Relaxed structures from a DFT study of interstitial O at the coherent interface of C54 TiSi2(001) with O-terminated α-quartz SiO2(0001)

They can include metastable forms and reference structures, such as a clean host or a free molecule. Learned potentials proposed many of the starting structures, and made any amorphous part.

A slab (O37Si53Ti19), relaxed in r2SCAN with the first 18 atoms held:
109
Lattice="7.1153 4.1324 0 -7.1577 4.1324 0 0 0 37.04" pbc="T T F"
Si -4.676 4.954 15.169
Si 0.068 4.98 15.175
Si 4.831 4.99 15.181
O -5.15 3.595 15.866
O -0.385 3.609 15.864
O 4.371 3.619 15.863
O 2.377 1.972 16.343
O -2.396 1.996 16.363
O -0.05 6.122 16.351
Ti -0.74 3.095 17.642
Ti 4.021 3.1 17.641
Ti 1.616 7.224 17.646
Si -3.191 1.908 17.869
Si 1.578 1.91 17.852
Si -0.834 6.043 17.862
Si -0.539 0.388 18.054
Si -2.941 4.523 18.057
Si 1.821 4.516 18.051
O -0.459 1.628 6.485
O -2.864 5.767 6.491
O 1.909 5.769 6.486
O -0.681 2.889 7.469
O 4.079 2.896 7.476
O 1.687 7.029 7.471
Si -0.055 1.504 8.045
Si -2.456 5.641 8.05
Si 2.308 5.642 8.047
O 1.453 1.465 8.557
O -0.947 5.594 8.556
O 3.814 5.597 8.562
O -0.905 0.633 9.106
O -3.308 4.774 9.112
O 1.453 4.772 9.104
Si -4.786 4.985 9.725
Si -0.023 4.981 9.72
Si 4.736 4.978 9.725
O -5.322 3.573 10.292
O -0.553 3.565 10.284
O 4.198 3.567 10.294
O -2.348 1.848 10.997
O 2.395 1.857 10.995
O 0.001 5.983 10.993
Si -1.418 3.039 11.551
Si 3.328 3.042 11.557
Si 0.926 7.174 11.555
O 0.027 0.054 12.186
O -2.356 4.19 12.172
O 2.397 4.194 12.188
O -0.422 2.546 12.726
O 4.318 2.539 12.733
O 1.922 6.68 12.729
Si 0.103 1.162 13.361
Si -2.299 5.29 13.355
Si 2.457 5.301 13.365
O 1.61 1.321 13.904
O -0.797 5.472 13.904
O 3.959 5.485 13.915
O -0.771 0.734 14.65
O -3.164 4.827 14.638
O 1.584 4.858 14.649
Ti -4.343 5.244 20.009
Ti 0.414 5.242 20.003
Ti 5.173 5.243 20.009
Si -4.336 2.509 20.061
Si 0.425 2.505 20.056
Si -1.964 3.816 20.086
Si 2.796 3.819 20.088
Si -1.978 6.642 20.063
Si 0.396 7.95 20.088
Ti 0.434 1.11 22.204
Si -1.909 2.489 22.199
Si 2.842 2.488 22.198
Si 0.383 3.849 22.181
Si -4.374 3.852 22.18
Si 5.147 3.853 22.181
Ti -1.962 5.236 22.204
Ti 2.791 5.242 22.206
Si 0.441 6.619 22.198
Si -0.801 1.78 24.335
Ti -3.148 3.168 24.316
Ti 1.608 3.168 24.325
Si -5.497 4.574 24.331
Si -0.729 4.561 24.338
Si 4.019 4.571 24.327
Si -3.193 5.903 24.324
Si 1.551 5.907 24.334
Ti -0.791 7.302 24.323
Ti 3.996 3.167 26.447
Si -0.715 0.427 26.471
Si 1.595 1.79 26.483
Ti -0.752 3.156 26.501
Si 1.598 4.544 26.476
Si -3.125 4.553 26.454
Si -0.803 5.918 26.488
Si 3.974 5.932 26.456
Ti 1.592 7.312 26.468
Si 2.847 3.967 28.505
Si 2.772 6.504 28.533
Ti -1.967 1.182 28.625
Si -1.902 4.135 28.581
Ti -4.318 5.197 28.615
Si -1.896 6.658 28.58
Si 0.27 7.954 28.603
Si 0.404 2.152 28.726
Ti 0.446 5.198 28.739
Si -3.204 3.229 30.333
Si 1.767 3.214 30.443
Ti -0.733 3.37 30.639
O 0.687 4.654 30.695

A slab (O37Si53Ti19, net moment 0.4 μB), relaxed in r2SCAN with the first 18 atoms held:
109
Lattice="7.1153 4.1324 0 -7.1577 4.1324 0 0 0 37.04" pbc="T T F"
Si -4.676 4.954 15.169
Si 0.068 4.98 15.175
Si 4.831 4.99 15.181
O -5.15 3.595 15.866
O -0.385 3.609 15.864
O 4.371 3.619 15.863
O 2.377 1.972 16.343
O -2.396 1.996 16.363
O -0.05 6.122 16.351
Ti -0.74 3.095 17.642
Ti 4.021 3.1 17.641
Ti 1.616 7.224 17.646
Si -3.191 1.908 17.869
Si 1.578 1.91 17.852
Si -0.834 6.043 17.862
Si -0.539 0.388 18.054
Si -2.941 4.523 18.057
Si 1.821 4.516 18.051
O -0.459 1.627 6.485
O -2.864 5.767 6.491
O 1.909 5.769 6.486
O -0.681 2.889 7.469
O 4.079 2.896 7.476
O 1.687 7.029 7.471
Si -0.055 1.504 8.045
Si -2.456 5.641 8.05
Si 2.308 5.642 8.047
O 1.453 1.465 8.557
O -0.947 5.594 8.556
O 3.814 5.597 8.562
O -0.905 0.633 9.106
O -3.308 4.774 9.112
O 1.453 4.772 9.104
Si -4.786 4.985 9.725
Si -0.023 4.981 9.72
Si 4.736 4.978 9.725
O -5.322 3.573 10.292
O -0.553 3.565 10.284
O 4.199 3.567 10.294
O -2.348 1.848 10.997
O 2.395 1.858 10.995
O 0.001 5.983 10.993
Si -1.418 3.039 11.55
Si 3.329 3.042 11.557
Si 0.926 7.174 11.555
O 0.027 0.053 12.186
O -2.356 4.189 12.172
O 2.397 4.194 12.187
O -0.422 2.546 12.726
O 4.317 2.539 12.733
O 1.922 6.68 12.729
Si 0.103 1.162 13.361
Si -2.299 5.29 13.355
Si 2.457 5.301 13.364
O 1.61 1.321 13.904
O -0.797 5.472 13.904
O 3.959 5.484 13.915
O -3.164 4.827 14.638
O 1.583 4.858 14.648
O -0.771 0.734 14.65
Ti -4.343 5.244 20.009
Ti 0.415 5.242 20.005
Ti 5.173 5.245 20.008
Si -4.334 2.508 20.064
Si 0.426 2.505 20.057
Si -1.96 3.817 20.086
Si 2.793 3.818 20.09
Si -1.979 6.641 20.057
Si 0.395 7.951 20.086
Ti 0.444 1.103 22.205
Si -1.919 2.49 22.197
Si 2.849 2.49 22.207
Si -4.376 3.847 22.188
Si 0.395 3.849 22.177
Si 5.139 3.855 22.177
Ti -1.967 5.243 22.2
Ti 2.791 5.242 22.211
Si 0.449 6.619 22.197
Si -0.794 1.769 24.306
Ti -3.145 3.184 24.336
Ti 1.61 3.156 24.332
Si -0.728 4.575 24.299
Si 4.018 4.569 24.329
Si -3.201 5.896 24.345
Ti -0.791 7.295 24.311
Si -5.49 4.557 24.358
Si 1.565 5.931 24.358
Si -0.686 0.429 26.404
Ti -0.793 3.195 26.404
Si 1.659 4.545 26.446
Si -0.808 5.903 26.443
Si 1.642 1.772 26.517
Ti 4.035 3.163 26.473
Si 3.96 5.933 26.458
Si -3.145 4.556 26.552
Ti 1.614 7.3 26.584
Si 0.376 2.568 28.437
Ti -1.871 1.101 28.502
Si 2.826 3.933 28.553
Si -1.936 3.983 28.615
Ti 0.461 5.203 28.574
Si -1.849 6.522 28.623
Si 2.907 6.423 28.682
Si 0.208 7.861 28.724
Ti -4.441 5.212 28.8
O -6.048 4.247 30.141
Si -2.706 2.747 30.439
Si 1.475 3.411 30.365
Ti -0.107 1.47 30.563
